Relaxed surfaces of GeCrO5 (P4/n)

Miller indices refer to the conventional cell with roughly a = 6.0 Å, c = 4.2 Å. A slab's termination, or an adsorbate's site, needn't be the most stable one. Unless it was free, the lattice is the bulk crystal's, which may come from another functional.

A (001) slab (6 Cr, 6 Ge and 30 O atoms), relaxed in r2SCAN+rVV10 with the first 18 atoms held:
42
Lattice="5.9595 0 0 0 5.9595 0 0 0 29.1656" pbc="T T F"
Cr 4.47 4.47 11.534
O 1.49 1.49 11.607
O 4.47 4.47 13.092
Cr 1.49 1.49 13.165
O 3.155 0.966 13.561
O 5.785 2.014 13.561
O 2.014 3.155 13.561
O 0.966 5.785 13.561
Ge 4.47 1.49 14.583
Ge 1.49 4.47 14.583
O 4.994 0.175 15.605
O 3.945 2.805 15.605
O 0.175 3.945 15.605
O 2.805 4.994 15.605
Cr 4.47 4.47 16.001
O 1.49 1.49 16.073
Cr 1.49 1.49 17.631
O 4.47 4.47 17.559
O 1.49 1.49 7.143
Cr 1.49 1.49 8.684
O 3.159 0.938 9.084
O 5.781 2.042 9.084
O 2.042 3.159 9.084
O 0.938 5.781 9.084
Ge 4.47 1.49 10.097
Ge 1.49 4.47 10.097
O 4.992 0.17 11.118
O 3.947 2.81 11.118
O 0.17 3.947 11.118
O 2.81 4.992 11.118
O 3.15 0.967 18.047
O 5.79 2.012 18.047
O 2.012 3.15 18.047
O 0.967 5.79 18.047
Ge 4.47 1.49 19.068
Ge 1.49 4.47 19.068
O 5.021 0.179 20.082
O 3.918 2.801 20.082
O 0.179 3.918 20.082
O 2.801 5.021 20.082
Cr 4.47 4.47 20.482
O 4.47 4.47 22.023

A (001) slab (10 Cr, 10 Ge and 50 O atoms), relaxed in r2SCAN+rVV10 with the first 26 atoms held:
70
Lattice="5.9595 0 0 0 5.9595 0 0 0 38.0989" pbc="T T F"
O 4.994 0.175 15.605
O 3.945 2.805 15.605
O 0.175 3.945 15.605
O 2.805 4.994 15.605
Cr 4.47 4.47 16.001
O 1.49 1.49 16.073
Cr 1.49 1.49 17.631
O 4.47 4.47 17.559
O 3.155 0.966 18.027
O 5.785 2.014 18.027
O 2.014 3.155 18.027
O 0.966 5.785 18.027
Ge 4.47 1.49 19.049
Ge 1.49 4.47 19.049
O 4.994 0.175 20.071
O 3.945 2.805 20.071
O 0.175 3.945 20.071
O 2.805 4.994 20.071
O 1.49 1.49 20.54
Cr 4.47 4.47 20.468
O 4.47 4.47 22.026
Cr 1.49 1.49 22.098
O 3.155 0.966 22.494
O 5.785 2.014 22.494
O 2.014 3.155 22.494
O 0.966 5.785 22.494
O 1.49 1.49 7.142
Cr 1.49 1.49 8.682
O 3.159 0.938 9.082
O 5.781 2.041 9.082
O 2.041 3.159 9.082
O 0.938 5.781 9.082
Ge 4.47 1.49 10.096
Ge 1.49 4.47 10.096
O 4.992 0.17 11.117
O 3.947 2.81 11.117
O 0.17 3.947 11.117
O 2.81 4.992 11.117
Cr 4.47 4.47 11.533
O 1.49 1.49 11.606
O 4.47 4.47 13.091
Cr 1.49 1.49 13.164
O 3.155 0.966 13.56
O 5.784 2.014 13.56
O 2.014 3.155 13.56
O 0.966 5.784 13.56
Ge 4.47 1.49 14.583
Ge 1.49 4.47 14.583
Ge 4.47 1.49 23.516
Ge 1.49 4.47 23.516
O 4.993 0.175 24.539
O 3.946 2.804 24.539
O 0.175 3.946 24.539
O 2.804 4.993 24.539
Cr 4.47 4.47 24.935
O 1.49 1.49 25.008
O 4.47 4.47 26.493
Cr 1.49 1.49 26.566
O 3.15 0.967 26.982
O 5.79 2.012 26.982
O 2.012 3.15 26.982
O 0.967 5.79 26.982
Ge 4.47 1.49 28.003
Ge 1.49 4.47 28.003
O 5.021 0.179 29.017
O 3.918 2.801 29.017
O 0.179 3.918 29.017
O 2.801 5.021 29.017
Cr 4.47 4.47 29.417
O 4.47 4.47 30.957
